Relaxed structures from a DFT study of Mo substituting for Si at the (114)[1-10] symmetric tilt grain boundary in C11b MoSi2

They can include metastable forms and reference structures, such as a clean host or a free molecule. Learned potentials proposed many of the starting structures, and made any amorphous part.

A slab (48 Mo and 96 Si atoms, net moment 0.4 μB), relaxed in r2SCAN with the first 24 atoms held:
144
Lattice="6.792 -5.9819 0 6.792 5.9819 0 0 0 35.92" pbc="T T F"
Si 2.052 0.13 16.226
Si 6.58 0.13 16.226
Si 11.108 0.13 16.226
Si 6.548 -2.53 16.537
Si 4.284 3.452 16.537
Si 8.812 3.452 16.537
Mo 6.553 -5.111 17.121
Mo 4.289 0.871 17.121
Mo 8.817 0.871 17.121
Si 4.532 -1.551 17.494
Si 9.06 -1.551 17.494
Si 6.796 4.431 17.494
Si 7.612 -3.339 18.455
Si 5.348 2.643 18.455
Si 9.876 2.643 18.455
Mo 2.321 -0.945 18.718
Mo 6.849 -0.945 18.718
Mo 11.377 -0.945 18.718
Si 2.659 1.523 19.21
Si 7.187 1.523 19.21
Si 11.715 1.523 19.21
Si 4.719 -1.729 19.872
Si 9.247 -1.729 19.872
Si 6.983 4.253 19.872
Si 4.059 -2.68 6.529
Si 6.324 3.265 6.498
Mo 2.036 0.924 6.905
Mo 6.591 0.889 6.915
Mo 11.079 0.913 6.908
Si 1.996 -1.51 7.24
Si 6.608 -1.649 7.291
Si 11.036 -1.612 7.276
Si 6.571 -4.213 7.647
Si 4.303 1.744 7.681
Si 8.829 1.742 7.653
Mo 4.34 -0.815 8.265
Mo 8.838 -0.768 8.293
Mo 6.548 5.164 8.258
Si 8.834 -3.305 8.659
Si 4.35 -3.409 8.81
Si 6.592 2.577 8.8
Si 11.106 0.04 9.249
Si 2.054 0.079 9.22
Si 6.574 0.032 9.258
Mo 6.57 -2.515 9.737
Mo 4.323 3.471 9.729
Mo 8.842 3.484 9.7
Si 6.586 -5.055 10.199
Si 4.309 0.929 10.203
Si 8.846 0.913 10.209
Si 8.845 -1.655 10.68
Si 4.317 -1.644 10.688
Si 6.578 4.336 10.685
Mo 2.051 1.773 11.211
Mo 6.584 1.767 11.228
Mo 11.101 1.77 11.23
Si 2.051 -0.787 11.7
Si 6.585 -0.794 11.711
Si 11.105 -0.79 11.708
Si 6.581 -3.365 12.184
Si 4.315 2.618 12.18
Si 8.844 2.623 12.177
Mo 4.316 0.061 12.679
Mo 8.844 0.061 12.686
Mo 13.371 0.061 12.678
Si 4.315 -2.51 13.211
Si 8.842 -2.508 13.204
Si 6.577 3.473 13.209
Si 2.051 0.909 13.667
Si 6.579 0.902 13.681
Si 11.106 0.902 13.681
Mo 2.054 -1.633 14.178
Mo 6.581 -1.637 14.183
Mo 11.111 -1.636 14.182
Si 6.582 -4.228 14.678
Si 4.316 1.754 14.677
Si 8.845 1.756 14.676
Si 4.31 -0.773 15.112
Si 8.839 -0.775 15.114
Si 6.577 5.209 15.112
Mo 4.327 -3.342 15.629
Mo 8.855 -3.342 15.625
Mo 6.591 2.641 15.627
Mo 7.046 -5.2 20.28
Mo 4.782 0.784 20.281
Mo 9.31 0.784 20.28
Si 6.971 -2.633 20.78
Si 4.708 3.349 20.784
Si 9.235 3.349 20.784
Si 2.488 -0.049 21.237
Si 7.016 -0.045 21.238
Si 11.544 -0.049 21.237
Mo 4.738 -3.475 21.728
Mo 9.266 -3.475 21.729
Mo 7.002 2.51 21.735
Si 4.745 -0.903 22.273
Si 9.272 -0.903 22.273
Si 7.009 5.08 22.281
Si 7.003 -4.336 22.709
Si 4.739 1.649 22.715
Si 9.268 1.649 22.715
Mo 2.485 -1.772 23.215
Mo 7.014 -1.77 23.205
Mo 11.543 -1.772 23.215
Si 2.479 0.786 23.736
Si 7.008 0.794 23.746
Si 11.538 0.786 23.736
Si 4.743 -2.628 24.199
Si 9.277 -2.628 24.199
Si 7.01 3.36 24.214
Mo 0.218 -0.058 24.694
Mo 4.745 -0.063 24.684
Mo 9.276 -0.064 24.684
Si 7.01 -3.498 25.188
Si 4.748 2.513 25.238
Si 9.272 2.513 25.238
Si 2.476 -0.904 25.719
Si 7.009 -0.899 25.695
Si 11.541 -0.905 25.719
Mo 2.49 1.635 26.176
Mo 11.53 1.635 26.175
Mo 7.01 1.663 26.2
Si 4.758 -1.782 26.684
Si 9.263 -1.783 26.684
Si 7.01 4.234 26.719
Si 4.719 0.761 27.116
Si 9.298 0.76 27.115
Si 7.011 -5.161 27.199
Mo 7.01 -2.627 27.572
Mo 4.741 3.336 27.662
Mo 9.28 3.336 27.661
Si 7.01 -0.065 28.237
Si 2.46 -0.062 28.279
Si 11.559 -0.062 28.28
Si 4.76 -3.458 28.637
Si 9.259 -3.456 28.637
Si 7.012 2.658 28.738
Mo 4.794 -0.949 29.052
Mo 9.223 -0.947 29.051
Mo 7.01 5.148 29.054
Si 4.969 1.433 29.431
Si 9.067 1.436 29.432
Si 7.009 -4.281 29.646
Si 7.011 -1.88 30.083

A slab (49 Mo and 95 Si atoms, net moment 1.8 μB), relaxed in r2SCAN with the first 24 atoms held:
144
Lattice="6.792 -5.9819 0 6.792 5.9819 0 0 0 35.92" pbc="T T F"
Si 2.052 0.13 16.226
Si 6.58 0.13 16.226
Si 11.108 0.13 16.226
Si 6.548 -2.53 16.537
Si 4.284 3.452 16.537
Si 8.812 3.452 16.537
Mo 6.553 -5.111 17.121
Mo 4.289 0.871 17.121
Mo 8.817 0.871 17.121
Si 4.532 -1.551 17.494
Si 9.06 -1.551 17.494
Si 6.796 4.431 17.494
Si 7.612 -3.339 18.455
Si 5.348 2.643 18.455
Si 9.876 2.643 18.455
Mo 2.321 -0.945 18.718
Mo 6.849 -0.945 18.718
Mo 11.377 -0.945 18.718
Si 2.659 1.523 19.21
Si 7.187 1.523 19.21
Si 11.715 1.523 19.21
Si 4.719 -1.729 19.872
Si 9.247 -1.729 19.872
Si 6.983 4.253 19.872
Mo 8.847 -2.638 6.261
Si 4.215 -2.691 6.479
Si 6.706 3.291 6.482
Mo 6.589 0.915 6.886
Mo 11.095 0.915 6.887
Mo 2.051 1.009 6.899
Si 6.646 -1.619 7.22
Si 11.043 -1.618 7.223
Si 2.054 -1.598 7.266
Si 6.569 -4.198 7.591
Si 4.326 1.782 7.593
Si 8.843 1.764 7.668
Mo 4.349 -0.838 8.215
Mo 6.546 5.145 8.217
Mo 8.843 -0.811 8.34
Si 4.333 -3.401 8.797
Si 8.842 -3.349 8.789
Si 6.558 2.58 8.797
Si 6.594 0.047 9.24
Si 11.094 0.047 9.24
Si 2.051 0.059 9.228
Mo 6.575 -2.511 9.717
Mo 4.318 3.47 9.718
Mo 8.843 3.486 9.718
Si 6.583 -5.053 10.195
Si 4.311 0.928 10.195
Si 8.843 0.93 10.216
Si 4.317 -1.642 10.675
Si 8.844 -1.649 10.717
Si 6.577 4.34 10.675
Mo 2.052 1.772 11.223
Mo 6.577 1.772 11.228
Mo 11.111 1.773 11.228
Si 2.051 -0.789 11.705
Si 6.578 -0.786 11.709
Si 11.109 -0.786 11.709
Si 6.579 -3.361 12.18
Si 4.317 2.62 12.18
Si 8.845 2.621 12.184
Mo 4.314 0.062 12.674
Mo 8.843 0.06 12.687
Mo 13.372 0.062 12.673
Si 4.315 -2.507 13.208
Si 8.842 -2.511 13.214
Si 6.578 3.474 13.208
Si 2.05 0.904 13.676
Si 6.579 0.905 13.68
Si 11.106 0.905 13.68
Mo 2.054 -1.634 14.18
Mo 6.582 -1.635 14.18
Mo 11.11 -1.635 14.18
Si 6.581 -4.228 14.677
Si 4.317 1.754 14.677
Si 8.845 1.756 14.679
Si 4.311 -0.773 15.112
Si 8.839 -0.774 15.116
Si 6.576 5.209 15.111
Mo 4.327 -3.341 15.627
Mo 8.854 -3.342 15.628
Mo 6.59 2.641 15.627
Mo 7.045 -5.198 20.284
Mo 4.782 0.784 20.284
Mo 9.309 0.784 20.284
Si 6.971 -2.632 20.782
Si 4.707 3.35 20.782
Si 9.235 3.35 20.782
Si 2.488 -0.047 21.236
Si 7.016 -0.047 21.236
Si 11.544 -0.047 21.236
Mo 4.738 -3.473 21.735
Mo 9.266 -3.473 21.735
Mo 7.002 2.509 21.735
Si 4.746 -0.902 22.273
Si 9.273 -0.902 22.273
Si 7.01 5.08 22.273
Si 7.003 -4.332 22.713
Si 4.739 1.65 22.713
Si 9.267 1.65 22.713
Mo 2.486 -1.769 23.215
Mo 7.013 -1.769 23.215
Mo 11.541 -1.769 23.215
Si 2.48 0.79 23.738
Si 7.008 0.79 23.738
Si 11.536 0.79 23.738
Si 4.748 -2.625 24.2
Si 9.276 -2.625 24.2
Si 7.011 3.357 24.2
Mo 0.217 -0.057 24.69
Mo 4.745 -0.057 24.69
Mo 9.273 -0.057 24.69
Si 7.013 -3.47 25.229
Si 4.749 2.512 25.229
Si 9.277 2.512 25.229
Si 2.482 -0.901 25.708
Si 7.01 -0.901 25.708
Si 11.538 -0.901 25.708
Mo 2.482 1.649 26.193
Mo 7.01 1.649 26.193
Mo 11.538 1.649 26.193
Si 4.745 -1.771 26.679
Si 9.273 -1.771 26.679
Si 7.009 4.211 26.679
Si 7.031 -5.211 27.121
Si 4.767 0.771 27.121
Si 9.296 0.771 27.121
Mo 7.006 -2.631 27.64
Mo 4.742 3.351 27.639
Mo 9.27 3.351 27.64
Si 2.47 -0.079 28.255
Si 6.998 -0.079 28.256
Si 11.526 -0.079 28.255
Si 4.682 -3.392 28.651
Si 9.21 -3.392 28.65
Si 6.946 2.59 28.651
Mo 4.742 -0.885 29.031
Mo 9.27 -0.885 29.031
Mo 7.006 5.097 29.031
Si 6.706 -4.49 29.422
Si 4.445 1.493 29.423
Si 8.97 1.492 29.422
